Relaxed surfaces of ZrCoSb (F-43m)

Miller indices refer to the conventional cell with roughly a = 6.1 Å. A slab's termination, or an adsorbate's site, needn't be the most stable one. Unless it was free, the lattice is the bulk crystal's, which may come from another functional.

A (110) slab (4 Co, 4 Sb and 4 Zr atoms), relaxed in RPBE:
12
Lattice="4.341 0 0 0 6.1391 0 0 0 21.5115" pbc="T T F"
Sb 0 3.12 7.329
Zr 0 0.022 7.625
Co 2.17 1.512 7.687
Zr 2.17 3.026 9.597
Co 0 4.64 9.638
Sb 2.17 6.098 9.729
Sb 0 3.028 11.783
Co 2.17 1.57 11.873
Zr 0 6.096 11.914
Co 0 4.581 13.825
Zr 2.17 3.092 13.887
Sb 2.17 0.05 14.182

A (110) slab with C added as an adsorbate (1 C, 8 Co, 8 Sb and 8 Zr atoms), relaxed in RPBE with the first 12 atoms held:
25
Lattice="4.341 6.1391 0 -4.341 6.1391 0 0 0 21.5115" pbc="T T F"
Sb 0 3.12 6.079
Sb 0 9.259 6.079
Zr 0 0.022 6.375
Zr 0 6.161 6.375
Co -2.17 7.651 6.437
Co 2.17 7.651 6.437
Zr -2.17 9.165 8.347
Zr 2.17 9.165 8.347
Co 0 4.64 8.388
Co 0 10.779 8.388
Sb -2.17 6.098 8.479
Sb 2.17 6.098 8.479
Sb 0 2.929 10.41
Sb 0 9.179 10.535
Co -2.157 7.697 10.617
Co 2.157 7.697 10.617
Zr 0 12.208 10.632
Zr 0 6.149 10.766
C 0 3.668 12.539
Co 0 10.775 12.563
Zr -2.103 3.131 12.651
Zr 2.104 3.131 12.652
Sb -2.343 6.298 12.994
Sb 2.343 6.298 12.994
Co 0 5.355 13.119

A (110) slab with C added as an adsorbate (1 C, 8 Co, 8 Sb and 8 Zr atoms), relaxed in RPBE with the first 12 atoms held:
25
Lattice="4.341 6.1391 0 -4.341 6.1391 0 0 0 21.5115" pbc="T T F"
Sb 0 3.12 6.079
Sb 0 9.259 6.079
Zr 0 0.022 6.375
Zr 0 6.161 6.375
Co -2.17 7.651 6.437
Co 2.17 7.651 6.437
Zr -2.17 9.165 8.347
Zr 2.17 9.165 8.347
Co 0 4.64 8.388
Co 0 10.779 8.388
Sb -2.17 6.098 8.479
Sb 2.17 6.098 8.479
Sb -0.003 3.054 10.543
Sb 0 9.172 10.544
Zr 0.007 6.144 10.606
Co -2.176 7.69 10.633
Co 2.185 7.678 10.608
Zr 0.005 12.233 10.656
Co -0.017 10.693 12.609
Co 0.08 4.45 12.743
Zr -2.137 9.122 12.71
Zr 2.1 9.057 12.784
Sb -2.15 6.105 12.896
Sb 2.155 6.093 12.883
C -0.451 3.346 13.89

A (110) slab with C added as an adsorbate (1 C, 8 Co, 8 Sb and 8 Zr atoms, net moment 1.8 μB), relaxed in RPBE with the first 12 atoms held:
25
Lattice="4.341 6.1391 0 -4.341 6.1391 0 0 0 21.5115" pbc="T T F"
Sb 0 3.12 6.079
Sb 0 9.259 6.079
Zr 0 0.022 6.375
Zr 0 6.161 6.375
Co -2.17 7.651 6.437
Co 2.17 7.651 6.437
Zr -2.17 9.165 8.347
Zr 2.17 9.165 8.347
Co 0 4.64 8.388
Co 0 10.779 8.388
Sb -2.17 6.098 8.479
Sb 2.17 6.098 8.479
Sb 0.059 3.067 10.554
Co -2.171 7.619 10.578
Co 2.171 7.744 10.595
Sb -0.058 9.207 10.554
Zr 0.023 6.134 10.656
Zr 4.317 6.134 10.658
Zr -2.168 3.209 12.547
Co 0.304 4.633 12.702
Co -0.304 10.773 12.703
Zr -2.169 8.741 12.76
Sb -2.171 5.955 13
Sb 2.162 6.662 13.037
C 2.17 4.605 13.292

A (110) slab (8 Co, 8 Sb and 8 Zr atoms), relaxed in RPBE with the first 12 atoms held:
24
Lattice="4.341 6.1391 0 -4.341 6.1391 0 0 0 21.5115" pbc="T T F"
Sb 0 3.12 6.079
Sb 0 9.259 6.079
Zr 0 0.022 6.375
Zr 0 6.161 6.375
Co -2.17 7.651 6.437
Co 2.17 7.651 6.437
Zr -2.17 9.165 8.347
Zr 2.17 9.165 8.347
Co 0 4.64 8.388
Co 0 10.779 8.388
Sb -2.17 6.098 8.479
Sb 2.17 6.098 8.479
Sb 0 3.029 10.531
Sb 0 9.168 10.531
Co -2.17 7.71 10.621
Co 2.17 7.71 10.621
Zr 0 6.098 10.664
Zr 0 12.237 10.663
Zr -2.171 3.097 12.638
Zr 2.171 3.097 12.638
Co 0 4.582 12.576
Co 0 10.721 12.575
Sb -2.17 6.195 12.936
Sb 2.17 6.195 12.936

A (110) slab with CH3 added as an adsorbate (1 C, 8 Co, 3 H, 8 Sb and 8 Zr atoms, net moment 1 μB), relaxed in RPBE with the first 12 atoms held:
28
Lattice="4.341 6.1391 0 -4.341 6.1391 0 0 0 21.5115" pbc="T T F"
Sb 0 3.12 6.079
Sb 0 9.259 6.079
Zr 0 0.022 6.375
Zr 0 6.161 6.375
Co -2.17 7.651 6.437
Co 2.17 7.651 6.437
Zr -2.17 9.165 8.347
Zr 2.17 9.165 8.347
Co 0 4.64 8.388
Co 0 10.779 8.388
Sb -2.17 6.098 8.479
Sb 2.17 6.098 8.479
Sb 0 9.194 10.521
Sb 0 3.032 10.57
Co -2.161 7.695 10.619
Co 2.161 7.695 10.619
Zr 0 12.277 10.62
Zr 0 6.096 10.655
Co 0 4.566 12.61
Zr -2.128 9.173 12.702
Zr 2.129 9.173 12.702
Co 0 10.66 12.732
Sb -2.19 6.121 12.859
Sb 2.191 6.121 12.859
C 0 9.357 14.319
H -0.839 8.629 14.536
H 0.84 8.628 14.535
H 0.001 10.047 15.179

A (110) slab with CH3 added as an adsorbate (1 C, 8 Co, 3 H, 8 Sb and 8 Zr atoms, net moment 1 μB), relaxed in RPBE with the first 12 atoms held:
28
Lattice="4.341 6.1391 0 -4.341 6.1391 0 0 0 21.5115" pbc="T T F"
Sb 0 3.12 6.079
Sb 0 9.259 6.079
Zr 0 0.022 6.375
Zr 0 6.161 6.375
Co -2.17 7.651 6.437
Co 2.17 7.651 6.437
Zr -2.17 9.165 8.347
Zr 2.17 9.165 8.347
Co 0 4.64 8.388
Co 0 10.779 8.388
Sb -2.17 6.098 8.479
Sb 2.17 6.098 8.479
Sb 0.031 3.04 10.556
Zr 0.014 6.115 10.633
Co -2.169 7.662 10.641
Co 2.17 7.73 10.626
Sb -0.03 9.179 10.556
Zr -0.015 12.254 10.632
Co -0.018 4.643 12.583
Zr 2.171 9.193 12.642
Co 0.017 10.787 12.582
Zr 2.172 3.2 12.788
Sb -2.17 6.059 12.783
Sb 2.169 6.222 12.922
C -2.154 8.767 14.995
H 1.273 2.115 15.342
H -1.296 8.169 15.345
H 2.231 3.604 15.52

A (110) slab with CH3 added as an adsorbate (1 C, 8 Co, 3 H, 8 Sb and 8 Zr atoms), relaxed in RPBE with the first 12 atoms held:
28
Lattice="4.341 6.1391 0 -4.341 6.1391 0 0 0 21.5115" pbc="T T F"
Sb 0 3.12 6.079
Sb 0 9.259 6.079
Zr 0 0.022 6.375
Zr 0 6.161 6.375
Co -2.17 7.651 6.437
Co 2.17 7.651 6.437
Zr -2.17 9.165 8.347
Zr 2.17 9.165 8.347
Co 0 4.64 8.388
Co 0 10.779 8.388
Sb -2.17 6.098 8.479
Sb 2.17 6.098 8.479
Sb -0.03 3.039 10.554
Zr -4.323 6.115 10.632
Zr -0.018 6.115 10.632
Co -2.171 7.727 10.628
Sb 0.03 9.178 10.554
Co 2.17 7.662 10.655
Co 0.021 4.634 12.574
Zr -2.171 9.18 12.649
Co -0.02 10.774 12.573
Zr -2.171 3.191 12.794
Sb 2.17 6.043 12.761
Sb -2.17 6.213 12.92
C 2.158 8.764 14.996
H -1.289 3.149 15.392
H 2.136 7.764 15.446
H 1.276 9.32 15.378
